Relaxed structures from a DFT study of interstitial As in SiC (P63mc)

They can include metastable forms and reference structures, such as a clean host or a free molecule. Learned potentials proposed many of the starting structures, and made any amorphous part.

A periodic cell (AsC48Si48, charge -2, net moment 1 μB), relaxed in HSE06:
97
Lattice="0 0 10.0772 9.2335 5.3309 0 0 10.6619 0" pbc="T T T"
Si 4.545 2.667 0.001
Si 6.183 5.326 0.004
Si 3.177 5.452 0
Si 1.544 7.988 0.001
Si 4.687 7.989 0.013
Si 7.779 7.997 0.001
Si 3.121 10.545 0.01
Si 6.14 10.659 0.003
Si 9.149 10.783 0.001
Si 7.637 13.32 0.013
Si 9.205 15.875 0.009
As 1.553 1.759 0.583
C 6.176 5.308 1.895
C 3.144 5.364 1.892
C 1.546 7.964 1.891
C 4.655 7.97 1.896
C 7.726 7.98 1.898
C 3.104 10.569 1.935
C 6.148 10.64 1.894
C 9.181 10.696 1.891
C 4.6 13.313 1.899
C 7.671 13.302 1.896
C 9.222 15.9 1.936
Si 1.543 4.439 2.356
C 1.543 2.608 2.492
Si 4.624 4.43 2.528
Si 3.103 7.106 2.527
Si 6.178 7.082 2.52
Si 1.544 9.724 2.549
Si 4.641 9.721 2.543
Si 7.697 9.759 2.527
Si 6.144 12.414 2.519
Si 9.219 12.439 2.527
Si 7.684 15.052 2.542
Si 9.206 7.038 2.607
Si 3.116 12.369 2.606
C 4.616 4.42 4.422
C 1.544 4.472 4.394
C 0.004 7.119 4.412
C 3.084 7.119 4.411
C 6.151 7.079 4.413
C 4.647 9.739 4.426
C 1.544 9.764 4.436
C 7.705 9.751 4.42
C 6.171 12.41 4.412
C 7.675 15.07 4.426
C 9.171 7.048 4.499
C 3.149 12.38 4.499
Si 1.544 2.648 4.964
Si 0.025 5.334 5.011
Si 3.064 5.335 5.011
Si 6.152 5.308 5.047
Si 1.545 7.995 5.047
Si 4.629 7.977 5.045
Si 6.172 10.639 5.046
Si 7.694 13.307 5.045
Si 7.678 7.968 5.058
Si 3.112 10.624 5.06
Si 4.645 13.299 5.057
Si 9.211 15.955 5.061
C 1.545 2.654 6.926
C 6.163 5.319 6.933
C 0 5.362 6.885
C 3.09 5.362 6.885
C 1.545 8 6.932
C 4.634 7.989 6.928
C 7.678 7.985 6.924
C 3.106 10.624 6.92
C 6.161 10.651 6.932
C 4.645 13.315 6.923
C 7.691 13.32 6.927
C 9.218 15.955 6.92
Si 3.112 3.585 7.487
Si 1.546 6.224 7.536
Si 9.213 8.916 7.484
Si 1.546 11.495 7.516
Si 4.636 6.22 7.558
Si 7.71 6.208 7.559
Si 3.095 8.864 7.58
Si 6.167 8.88 7.58
Si 4.615 11.538 7.559
Si 7.69 11.552 7.557
Si 6.158 14.209 7.579
Si 9.231 14.194 7.58
C 3.26 3.779 9.293
C 9.066 9.108 9.292
C 1.546 11.048 9.283
C 1.546 6.241 9.428
C 4.711 6.272 9.443
C 7.614 11.605 9.443
C 6.133 3.556 9.47
C 7.736 6.207 9.453
C 3.145 8.783 9.468
C 6.193 8.889 9.472
C 4.59 11.537 9.453
C 9.181 14.114 9.468
Si 1.546 3.712 9.97

A periodic cell (AsC48Si48, charge +5), relaxed in DD-RSH-CAM:
97
Lattice="0 0 10.0772 9.2335 5.3309 0 0 10.6619 0" pbc="T T T"
Si 6.18 14.228 1.254
C 0.072 0.044 1.901
C 1.584 2.7 1.867
C 4.693 2.712 1.856
C 6.189 5.289 1.851
C 0.007 5.358 1.865
C 3.069 5.371 1.866
C 1.556 8.033 1.867
C 4.641 7.994 1.865
C 7.729 7.996 1.865
C 6.187 10.642 1.866
C 3.13 10.689 1.869
C 7.678 13.381 1.851
Si 0.047 1.839 2.533
Si 3.074 1.78 2.526
Si 1.54 4.473 2.521
Si 0.066 7.104 2.526
Si 3.092 7.142 2.52
Si 6.181 7.169 2.525
Si 1.615 9.789 2.534
Si 4.646 9.764 2.52
Si 7.729 9.771 2.52
Si 4.492 4.544 2.639
Si 7.851 4.537 2.644
Si 6.179 12.288 2.637
C 0.036 1.798 4.404
C 3.119 1.802 4.396
C 1.565 4.466 4.4
C 0.019 7.136 4.395
C 3.103 7.128 4.399
C 6.186 7.117 4.394
C 1.574 9.797 4.405
C 4.65 9.788 4.399
C 7.723 9.79 4.398
C 4.638 4.467 4.454
C 7.734 4.47 4.455
C 6.185 12.451 4.451
Si 0.065 0.039 5.047
Si 1.571 2.696 5.022
Si 0.026 5.346 5.022
Si 3.075 5.37 5.048
Si 6.183 5.368 5.049
Si 1.574 8.019 5.022
Si 4.639 8.015 5.022
Si 7.731 8.02 5.02
Si 6.187 10.646 5.048
Si 3.12 10.677 5.023
Si 7.737 13.338 5.049
Si 4.635 2.678 5.052
C 0.042 0.027 6.925
C 1.57 2.686 6.904
C 4.646 2.685 6.943
C 0.033 5.351 6.903
C 3.099 5.358 6.918
C 6.184 5.352 6.941
C 1.574 8.014 6.904
C 4.649 8.019 6.903
C 7.726 8.022 6.901
C 3.111 10.682 6.905
C 6.189 10.67 6.918
C 7.725 13.347 6.94
Si 1.588 0.918 7.512
Si 0.033 3.578 7.525
Si 3.087 3.587 7.514
Si 6.185 3.574 7.493
Si 1.561 6.243 7.535
Si 4.625 6.258 7.514
Si 7.74 6.261 7.489
Si 0.057 8.907 7.491
Si 3.112 8.904 7.525
Si 6.186 8.896 7.533
Si 4.649 11.545 7.514
Si 7.731 11.543 7.514
C 1.603 0.925 9.43
C 0.033 3.575 9.428
C 3.074 3.589 9.417
C 1.566 6.24 9.435
C 4.614 6.269 9.416
C 7.733 6.283 9.405
C 0.074 8.895 9.408
C 3.11 8.906 9.428
C 6.185 8.903 9.433
C 4.646 11.534 9.416
C 7.735 11.532 9.416
C 6.189 3.578 9.504
Si 4.501 2.602 9.926
Si 6.163 5.508 9.933
Si 7.851 13.254 9.933
As 0.043 0.033 10.057
Si 1.547 2.707 10.063
Si 0.048 5.333 10.057
Si 3.092 5.36 10.054
Si 1.617 7.994 10.063
Si 4.643 8.042 10.057
Si 7.729 8.07 10.062
Si 3.12 10.652 10.065
Si 6.189 10.665 10.054

A periodic cell (AsC48Si48, charge +4, net moment 1 μB), relaxed in DD-RSH-CAM:
97
Lattice="0 0 10.0772 9.2335 5.3309 0 0 10.6619 0" pbc="T T T"
Si 6.176 3.572 1.258
C 4.69 2.708 1.849
C 7.688 13.376 1.85
C 0.074 0.045 1.903
C 1.59 2.703 1.869
C 0.014 5.349 1.866
C 6.194 5.307 1.85
C 3.066 5.383 1.868
C 1.556 8.035 1.868
C 4.637 8.003 1.867
C 7.734 7.995 1.868
C 6.193 10.63 1.867
C 3.134 10.691 1.868
Si 0.048 1.843 2.53
Si 3.085 1.783 2.512
Si 1.541 4.473 2.521
Si 0.062 7.101 2.509
Si 3.087 7.153 2.519
Si 6.179 7.168 2.509
Si 1.618 9.786 2.528
Si 4.641 9.766 2.521
Si 7.736 9.765 2.517
Si 4.495 4.544 2.623
Si 7.841 4.534 2.639
Si 6.178 12.286 2.625
C 0.034 1.796 4.403
C 3.117 1.803 4.391
C 1.562 4.466 4.4
C 4.635 4.467 4.444
C 0.017 7.133 4.389
C 3.099 7.131 4.399
C 6.183 7.115 4.389
C 1.57 9.798 4.402
C 4.646 9.787 4.4
C 7.723 9.784 4.398
C 6.183 12.446 4.445
C 7.73 4.466 4.454
Si 0.059 0.037 5.045
Si 1.57 2.695 5.019
Si 4.637 2.68 5.044
Si 0.024 5.345 5.019
Si 3.075 5.37 5.042
Si 6.179 5.364 5.046
Si 1.569 8.02 5.019
Si 4.639 8.014 5.019
Si 7.727 8.015 5.02
Si 6.186 10.644 5.042
Si 3.116 10.679 5.018
Si 7.733 13.335 5.045
C 0.04 0.025 6.927
C 1.571 2.688 6.902
C 4.646 2.685 6.94
C 0.033 5.351 6.902
C 3.099 5.357 6.914
C 6.183 5.352 6.941
C 1.573 8.013 6.903
C 4.648 8.019 6.902
C 7.724 8.022 6.903
C 3.111 10.682 6.902
C 6.186 10.671 6.914
C 7.725 13.344 6.941
Si 1.588 0.919 7.512
Si 0.033 3.577 7.528
Si 3.09 3.587 7.518
Si 6.186 3.573 7.506
Si 1.563 6.242 7.538
Si 4.625 6.258 7.518
Si 7.737 6.26 7.496
Si 0.055 8.904 7.496
Si 3.112 8.905 7.528
Si 6.184 8.898 7.537
Si 4.649 11.547 7.519
Si 7.729 11.542 7.518
C 1.602 0.928 9.427
C 0.036 3.574 9.429
C 3.077 3.594 9.418
C 1.569 6.243 9.437
C 4.611 6.273 9.415
C 7.737 6.283 9.41
C 0.074 8.892 9.409
C 3.111 8.909 9.429
C 6.188 8.903 9.436
C 4.648 11.534 9.419
C 7.735 11.522 9.415
C 6.199 3.58 9.51
Si 4.498 2.6 9.949
Si 6.16 5.526 9.963
Si 7.864 13.238 9.962
As 0.046 0.028 10.06
Si 1.554 2.709 10.067
Si 0.05 5.335 10.061
Si 3.096 5.363 10.057
Si 1.613 7.999 10.067
Si 4.643 8.041 10.06
Si 7.73 8.065 10.067
Si 3.118 10.657 10.066
Si 6.19 10.666 10.056

A periodic cell (AsC48Si48, charge +3), relaxed in DD-RSH-CAM:
97
Lattice="0 0 10.0772 9.2335 5.3309 0 0 10.6619 0" pbc="T T T"
Si 4.627 2.705 0.006
Si 6.17 5.369 0.004
Si 1.547 8.018 0.014
Si 4.62 8.04 -0.001
Si 3.086 10.678 0.012
Si 7.681 13.364 0.022
C 1.57 2.684 1.773
C 3.115 5.39 1.831
C 7.647 8.074 1.82
C 9.2 10.72 1.826
C 0.002 0.056 1.912
C 4.615 2.712 1.894
C 6.168 5.372 1.895
C 1.539 8.026 1.901
C 4.618 8.038 1.886
C 3.076 10.688 1.898
C 6.134 10.717 1.88
C 7.691 13.374 1.903
Si 1.544 4.489 2.169
Si 9.214 7.213 2.227
Si 3.094 1.799 2.484
Si 4.629 4.487 2.506
Si 7.697 4.483 2.525
Si 3.086 7.146 2.503
Si 6.148 7.148 2.49
Si 1.545 9.796 2.52
Si 4.615 9.807 2.513
Si 7.662 9.848 2.482
Si 6.15 12.487 2.515
Si 9.225 12.481 2.508
C 9.092 7.672 4.119
As 1.47 4.403 4.387
C 4.691 4.484 4.41
C 7.707 4.46 4.424
C 3.119 7.133 4.407
C 6.181 7.145 4.394
C 1.594 9.707 4.416
C 4.617 9.781 4.405
C 7.567 9.917 4.399
C 3.192 12.379 4.395
C 6.152 12.494 4.408
C 9.21 12.511 4.415
C 0.365 1.373 4.779
Si 4.671 2.718 5.048
Si 4.631 8.04 5.04
Si 3.113 10.61 5.048
Si 6.063 10.754 5.048
Si 6.218 5.377 5.053
Si 3.325 5.461 5.149
Si 1.57 7.956 5.056
Si 7.501 8.223 5.084
Si 7.664 13.363 5.05
Si 0.045 10.321 5.194
Si 8.96 10.853 5.161
Si 1.828 2.422 5.313
C 4.627 2.701 6.927
C 6.169 5.367 6.928
C 1.543 8.012 6.937
C 4.625 8.028 6.919
C 7.702 8.035 6.913
C 3.079 10.678 6.928
C 6.134 10.707 6.927
C 7.689 13.354 6.936
C 3.113 5.376 6.979
C 0.003 10.627 7.013
C 9.196 10.717 6.985
C 1.567 2.658 7.072
Si 3.136 3.6 7.601
Si 6.165 3.592 7.574
Si 7.697 6.239 7.562
Si 1.545 6.256 7.573
Si 4.659 6.274 7.59
Si 3.084 8.901 7.571
Si 6.136 8.939 7.562
Si 9.222 8.93 7.564
Si 1.553 11.506 7.628
Si 4.606 11.587 7.574
Si 7.649 11.6 7.601
Si 9.23 14.186 7.626
C 0 3.591 9.435
C 7.707 6.261 9.449
C 6.142 8.941 9.435
C 3.104 3.601 9.456
C 6.16 3.597 9.461
C 1.544 6.249 9.451
C 4.653 6.273 9.456
C 0.001 8.894 9.497
C 3.079 8.909 9.459
C 1.546 11.542 9.474
C 4.601 11.594 9.459
C 7.662 11.602 9.462
Si 1.562 2.678 9.979
Si 3.114 5.39 10.032
Si 7.67 8.051 10.016
Si 9.204 10.717 10.024
Si 9.231 5.347 10.074
Si 6.134 10.711 10.075

A periodic cell (AsC48Si48, charge +2, net moment 1 μB), relaxed in DD-RSH-CAM:
97
Lattice="0 0 10.0772 9.2335 5.3309 0 0 10.6619 0" pbc="T T T"
Si 6.174 5.366 0.016
Si 1.549 8.015 0.022
Si 4.622 8.038 0.023
Si 3.087 10.678 0.009
Si 6.143 10.709 0.026
Si 7.689 13.358 0.027
C 1.649 2.705 1.669
C 3.137 5.394 1.819
C 7.688 8.044 1.825
C 9.212 10.707 1.835
C 0.024 0.034 1.872
C 4.637 2.705 1.893
C 6.179 5.369 1.904
C 1.55 8.025 1.913
C 4.638 8.034 1.904
C 3.09 10.683 1.895
C 6.165 10.701 1.909
C 7.705 13.371 1.908
Si 0.086 1.874 2.139
Si 1.57 4.481 2.154
Si 3.103 1.8 2.471
Si 4.641 4.481 2.509
Si 7.715 4.488 2.527
Si 0.001 7.141 2.516
Si 3.1 7.148 2.512
Si 6.179 7.144 2.516
Si 1.548 9.807 2.526
Si 4.629 9.805 2.526
Si 7.698 9.795 2.517
Si 6.169 12.476 2.526
C 0.191 2.3 3.867
As 1.532 4.458 4.372
C 4.687 4.474 4.413
C 7.697 4.458 4.425
C 6.151 7.137 4.423
C 3.107 7.172 4.414
C 1.542 9.783 4.429
C 4.615 9.791 4.414
C 7.613 9.798 4.441
C 3.138 12.384 4.392
C 6.154 12.467 4.416
C 9.2 12.502 4.421
C 9.003 6.948 4.897
Si 4.647 2.696 5.039
Si 4.629 8.054 5.048
Si 3.1 10.627 5.047
Si 6.205 5.364 5.051
Si 3.331 5.494 5.139
Si 1.542 8.001 5.055
Si 6.095 10.709 5.054
Si 7.664 13.366 5.051
Si 1.696 2.434 5.213
Si 7.533 8.087 5.208
Si 8.98 10.82 5.155
Si 9.229 15.811 5.187
C 4.622 2.692 6.914
C 6.165 5.362 6.932
C 1.536 8.015 6.936
C 4.613 8.034 6.933
C 3.078 10.677 6.929
C 6.132 10.702 6.938
C 7.683 13.35 6.938
C 1.527 2.648 7.016
C 3.114 5.385 6.971
C 7.633 8.053 7.041
C 9.196 10.711 6.987
C 9.226 15.947 7.026
Si 3.121 3.596 7.547
Si 6.158 3.588 7.572
Si 7.69 6.235 7.595
Si 1.543 6.256 7.568
Si 4.658 6.275 7.592
Si 3.074 8.901 7.575
Si 9.198 8.925 7.575
Si 6.106 8.951 7.615
Si 1.54 11.504 7.603
Si 4.604 11.585 7.573
Si 7.648 11.596 7.602
Si 9.226 14.188 7.619
C 0.009 3.59 9.439
C 3.127 3.609 9.4
C 1.554 11.544 9.45
C 6.168 3.594 9.463
C 1.549 6.247 9.453
C 7.708 6.248 9.469
C 4.664 6.278 9.458
C 0.005 8.878 9.49
C 3.081 8.906 9.467
C 6.132 8.947 9.478
C 4.611 11.59 9.465
C 7.667 11.596 9.467
Si 1.597 2.691 9.924
Si 3.126 5.388 10.019
Si 7.673 8.045 10.027
Si 9.209 10.71 10.033
Si 4.632 2.704 10.075
Si 0.009 10.662 10.057

A periodic cell (AsC48Si48, charge +1), relaxed in DD-RSH-CAM:
97
Lattice="0 0 10.0772 9.2335 5.3309 0 0 10.6619 0" pbc="T T T"
Si 0.006 0.026 0.005
Si 4.629 2.709 0.001
Si 6.173 5.37 0.017
Si 1.543 8.022 0.023
Si 4.618 8.042 0.02
Si 3.082 10.685 0.012
Si 6.139 10.71 0.027
Si 7.69 13.367 0.029
C 1.66 2.722 1.642
C 3.137 5.402 1.817
C 7.674 8.047 1.824
C 9.206 10.713 1.827
C 0.023 0.083 1.902
C 4.637 2.705 1.894
C 6.174 5.371 1.903
C 1.543 8.036 1.912
C 4.628 8.035 1.901
C 3.085 10.69 1.896
C 6.162 10.706 1.91
C 7.705 13.383 1.909
Si 1.571 4.491 2.142
Si 0.088 1.949 2.226
Si 3.092 1.808 2.488
Si 4.639 4.479 2.51
Si 7.719 4.506 2.537
Si 6.173 7.146 2.517
Si 3.09 7.151 2.512
Si 1.54 9.825 2.536
Si 4.623 9.806 2.524
Si 7.696 9.79 2.523
Si 6.17 12.481 2.53
Si 9.23 12.476 2.515
C 0.453 2.407 3.883
As 1.458 4.353 4.354
C 4.681 4.455 4.414
C 7.704 4.465 4.432
C 3.077 7.135 4.415
C 6.126 7.125 4.417
C 1.542 9.786 4.435
C 4.615 9.759 4.412
C 7.605 9.775 4.442
C 3.204 12.355 4.408
C 6.172 12.459 4.42
C 9.197 12.5 4.419
C 9.045 7.013 4.886
Si 6.2 5.359 5.048
Si 4.615 8.022 5.045
Si 3.116 10.608 5.048
Si 4.663 13.338 5.05
Si 3.296 5.438 5.125
Si 1.529 8.005 5.055
Si 6.098 10.689 5.051
Si 8.969 10.814 5.143
Si 7.672 13.375 5.053
Si 1.669 2.241 5.212
Si 7.558 8.026 5.186
Si 9.232 15.9 5.17
C 4.631 2.693 6.923
C 6.161 5.362 6.933
C 1.528 8.016 6.939
C 4.606 8.029 6.932
C 3.075 10.673 6.933
C 6.126 10.699 6.937
C 7.684 13.352 6.942
C 1.553 2.663 7.005
C 3.104 5.379 6.959
C 7.627 8.049 7.033
C 9.19 10.709 6.978
C 9.215 15.953 7.024
Si 3.12 3.592 7.542
Si 6.16 3.589 7.574
Si 7.689 6.239 7.595
Si 1.535 6.253 7.561
Si 4.65 6.271 7.583
Si 3.07 8.9 7.576
Si 6.109 8.946 7.608
Si 9.201 8.914 7.556
Si 1.531 11.512 7.601
Si 4.602 11.584 7.574
Si 7.645 11.595 7.597
Si 9.221 14.203 7.62
C 0.004 3.593 9.426
C 3.133 3.616 9.393
C 1.545 6.251 9.45
C 1.551 11.55 9.448
C 6.167 3.597 9.466
C 4.659 6.28 9.453
C 7.703 6.254 9.472
C 0.003 8.897 9.499
C 3.076 8.91 9.467
C 6.127 8.95 9.473
C 4.607 11.593 9.466
C 7.663 11.602 9.465
Si 1.596 2.7 9.915
Si 3.124 5.389 10.017
Si 7.67 8.048 10.035
Si 9.204 10.71 10.027

A periodic cell (AsC48Si48, net moment 1 μB), relaxed in DD-RSH-CAM:
97
Lattice="0 0 10.0772 9.2335 5.3309 0 0 10.6619 0" pbc="T T T"
Si 4.625 2.711 0.022
Si 6.172 5.373 0.02
Si 1.542 8.018 0.027
Si 4.615 8.048 0.021
Si 3.072 10.693 0.024
Si 6.133 10.711 0.025
Si 7.687 13.358 0.027
C 1.618 2.722 1.637
C 9.215 5.329 1.798
C 3.118 5.4 1.832
C 7.651 8.056 1.806
C 9.199 10.715 1.83
C 4.607 2.702 1.914
C 6.159 5.373 1.904
C 1.536 8.04 1.918
C 4.616 8.043 1.901
C 3.063 10.702 1.91
C 6.148 10.705 1.907
C 7.687 13.364 1.906
Si 0.03 1.849 2.121
Si 1.547 4.471 2.178
Si 3.029 1.819 2.542
Si 4.624 4.48 2.523
Si 7.702 4.487 2.517
Si 3.082 7.157 2.52
Si 6.162 7.152 2.517
Si 1.51 9.842 2.54
Si 4.605 9.817 2.53
Si 7.687 9.795 2.513
Si 6.147 12.479 2.535
Si 9.224 12.477 2.518
C 0.527 1.887 3.745
As 1.54 4.41 4.404
C 4.689 4.479 4.426
C 7.706 4.465 4.415
C 6.141 7.146 4.416
C 3.105 7.19 4.419
C 1.522 9.806 4.445
C 4.615 9.796 4.416
C 7.63 9.782 4.428
C 6.174 12.467 4.424
C 9.204 12.508 4.42
C 3.185 12.41 4.46
Si 6.211 5.375 5.041
C 9.081 7.022 4.974
Si 4.631 8.058 5.043
Si 6.113 10.698 5.045
Si 7.675 13.379 5.043
Si 4.658 2.692 5.066
Si 3.316 5.497 5.136
Si 1.538 8.027 5.053
Si 3.1 10.657 5.053
Si 9.002 10.812 5.136
Si 1.57 2.342 5.184
Si 7.602 8.03 5.175
Si 9.204 15.911 5.195
C 4.649 2.702 6.939
C 6.172 5.367 6.931
C 1.543 8.015 6.936
C 4.617 8.038 6.933
C 3.085 10.676 6.939
C 6.138 10.703 6.933
C 7.69 13.352 6.934
C 1.596 2.674 7.039
C 3.125 5.392 6.975
C 7.64 8.053 7.028
C 9.202 10.711 6.976
C 9.227 15.942 7.05
Si 0 3.576 7.549
Si 3.135 3.597 7.559
Si 6.171 3.594 7.579
Si 7.698 6.244 7.586
Si 1.548 6.254 7.563
Si 4.662 6.279 7.59
Si 3.077 8.909 7.576
Si 6.122 8.947 7.599
Si 1.548 11.534 7.596
Si 4.608 11.59 7.575
Si 7.657 11.594 7.592
Si 9.232 14.188 7.61
C 0 3.598 9.423
C 3.143 3.624 9.413
C 1.547 11.548 9.448
C 6.168 3.598 9.473
C 1.548 6.248 9.454
C 4.659 6.285 9.461
C 7.697 6.255 9.46
C 0.001 8.862 9.473
C 3.073 8.914 9.472
C 6.121 8.954 9.464
C 4.604 11.597 9.472
C 7.661 11.596 9.463
Si 1.596 2.705 9.913
Si 3.124 5.39 10.034
Si 7.665 8.056 10.018
Si 9.206 10.707 10.03
Si 9.231 15.98 10.026

A periodic cell (AsC48Si48, charge -1), relaxed in DD-RSH-CAM:
97
Lattice="0 0 10.0772 9.2335 5.3309 0 0 10.6619 0" pbc="T T T"
Si 4.626 2.712 0.012
Si 6.19 5.376 0.002
Si 1.549 8.008 0.023
Si 4.628 8.047 0.008
Si 3.076 10.686 0.01
Si 6.138 10.704 0.013
Si 7.687 13.35 0.028
C 1.585 2.68 1.704
C 3.117 5.387 1.838
C 7.643 8.07 1.76
C 9.212 10.702 1.84
C 0.007 0.017 1.861
C 4.612 2.705 1.902
C 6.177 5.366 1.891
C 1.546 8.013 1.906
C 4.626 8.037 1.89
C 3.075 10.685 1.896
C 6.149 10.707 1.894
C 7.688 13.354 1.905
Si 1.548 4.45 2.234
Si 9.219 7.196 2.266
Si 3.05 1.807 2.504
Si 4.634 4.486 2.519
Si 7.713 4.475 2.529
Si 3.099 7.146 2.521
Si 6.186 7.154 2.503
Si 1.532 9.797 2.527
Si 4.618 9.811 2.527
Si 7.688 9.795 2.527
Si 6.142 12.474 2.534
Si 9.228 12.462 2.52
C 9.21 7.671 3.922
C 4.694 4.495 4.417
C 3.161 7.201 4.413
C 6.209 7.155 4.399
C 1.564 9.716 4.414
C 4.611 9.816 4.413
C 7.576 9.875 4.433
C 3.06 12.412 4.409
C 6.108 12.492 4.421
C 9.204 12.507 4.419
C 7.696 15.075 4.41
As 1.571 4.439 4.457
Si 4.583 2.712 5.038
Si 6.241 5.386 5.031
Si 1.569 7.981 5.044
Si 7.763 8.037 5.035
Si 4.689 8.07 5.031
Si 3.069 10.648 5.036
Si 6.087 10.74 5.048
Si 7.649 13.355 5.041
Si 3.344 5.529 5.145
C 9.197 6.791 5.114
Si 8.986 10.817 5.132
Si 1.484 2.358 5.223
Si 0.014 10.415 5.185
C 4.625 2.71 6.924
C 6.189 5.374 6.918
C 1.556 8.001 6.935
C 4.638 8.043 6.92
C 3.082 10.68 6.924
C 6.128 10.723 6.932
C 7.688 13.343 6.937
C 3.145 5.398 6.988
C 7.678 8.088 6.957
C 9.206 10.726 6.98
C 1.586 2.694 7.06
C 0.016 10.554 7.062
Si 7.742 6.26 7.519
Si 0.001 3.594 7.558
Si 3.121 3.607 7.573
Si 6.17 3.597 7.558
Si 1.559 6.248 7.561
Si 4.681 6.285 7.584
Si 0.006 8.836 7.631
Si 3.089 8.908 7.56
Si 6.149 8.959 7.56
Si 1.535 11.529 7.576
Si 4.601 11.596 7.564
Si 7.657 11.592 7.591
C 0.006 3.599 9.432
C 3.128 3.615 9.437
C 7.713 6.26 9.43
C 6.127 8.953 9.432
C 1.553 11.547 9.446
C 6.169 3.595 9.459
C 1.553 6.243 9.452
C 4.666 6.281 9.46
C 0.004 8.862 9.501
C 3.078 8.909 9.459
C 4.606 11.598 9.463
C 7.668 11.59 9.464
Si 1.577 2.689 9.956
Si 3.126 5.385 10.042
Si 7.668 8.057 10.002
Si 9.214 10.7 10.042
Si 0.006 0.006 10.055

A periodic cell (AsC48Si48, charge -3), relaxed in DD-RSH-CAM:
97
Lattice="0 0 10.0772 9.2335 5.3309 0 0 10.6619 0" pbc="T T T"
Si 6.183 5.324 0.007
Si 3.166 5.437 0
Si 1.544 7.985 0
Si 4.685 7.986 0.011
Si 3.113 10.542 0.003
Si 6.14 10.656 0.005
Si 9.161 10.768 0.001
Si 7.64 13.315 0.011
Si 9.211 15.87 0.003
As 1.539 1.702 0.622
C 6.176 5.302 1.898
C 3.147 5.37 1.893
C 1.546 7.958 1.891
C 4.661 7.963 1.892
C 7.723 7.981 1.889
C 3.114 10.54 1.931
C 6.147 10.634 1.895
C 9.178 10.701 1.891
C 4.603 13.313 1.89
C 7.664 13.294 1.892
C 9.21 15.866 1.933
Si 1.544 4.463 2.393
Si 4.618 4.428 2.529
Si 3.108 7.107 2.527
Si 6.184 7.078 2.518
Si 1.543 9.718 2.547
Si 4.644 9.709 2.545
Si 7.702 9.757 2.528
Si 6.138 12.41 2.517
Si 9.214 12.439 2.528
Si 7.68 15.039 2.546
Si 9.231 7.035 2.559
Si 3.091 12.368 2.563
C 1.544 2.679 2.767
C 4.609 4.424 4.426
C 1.543 4.572 4.431
C 3.093 7.138 4.412
C 6.146 7.081 4.413
C 4.657 9.735 4.427
C 1.544 9.768 4.435
C 7.71 9.755 4.423
C 6.176 12.411 4.41
C 9.229 12.468 4.414
C 7.665 15.066 4.427
C 9.133 7.026 4.483
C 3.187 12.357 4.483
Si 1.544 2.673 4.746
Si 6.149 5.31 5.044
Si 0.022 5.36 5.03
Si 3.067 5.36 5.031
Si 1.546 8.001 5.043
Si 4.633 7.982 5.044
Si 6.176 10.64 5.042
Si 7.689 13.312 5.043
Si 7.683 7.963 5.053
Si 3.12 10.627 5.053
Si 4.641 13.294 5.053
Si 9.203 15.96 5.053
C 1.546 2.657 6.891
C 6.163 5.321 6.933
C 3.097 5.364 6.902
C 1.546 7.999 6.929
C 4.636 7.988 6.929
C 7.681 7.987 6.925
C 3.107 10.621 6.913
C 6.161 10.653 6.931
C 9.226 10.696 6.902
C 4.643 13.317 6.924
C 7.688 13.319 6.928
C 9.218 15.953 6.913
Si 0.004 3.572 7.478
Si 3.089 3.571 7.481
Si 1.546 6.224 7.539
Si 1.547 11.517 7.491
Si 4.638 6.22 7.565
Si 7.714 6.209 7.555
Si 3.095 8.865 7.574
Si 6.171 8.881 7.576
Si 4.611 11.539 7.555
Si 7.688 11.552 7.564
Si 6.155 14.21 7.576
Si 9.231 14.196 7.574
C 3.245 3.758 9.304
C 9.084 9.088 9.301
C 1.545 11.089 9.263
C 1.547 6.246 9.429
C 4.707 6.267 9.448
C 7.617 11.599 9.448
C 6.137 3.556 9.467
C 7.737 6.204 9.453
C 3.143 8.782 9.461
C 6.191 8.887 9.467
C 4.59 11.534 9.453
C 9.184 14.113 9.46
Si 1.547 3.673 10.031
Si 4.551 2.668 10.074
Si 7.776 7.997 10.075
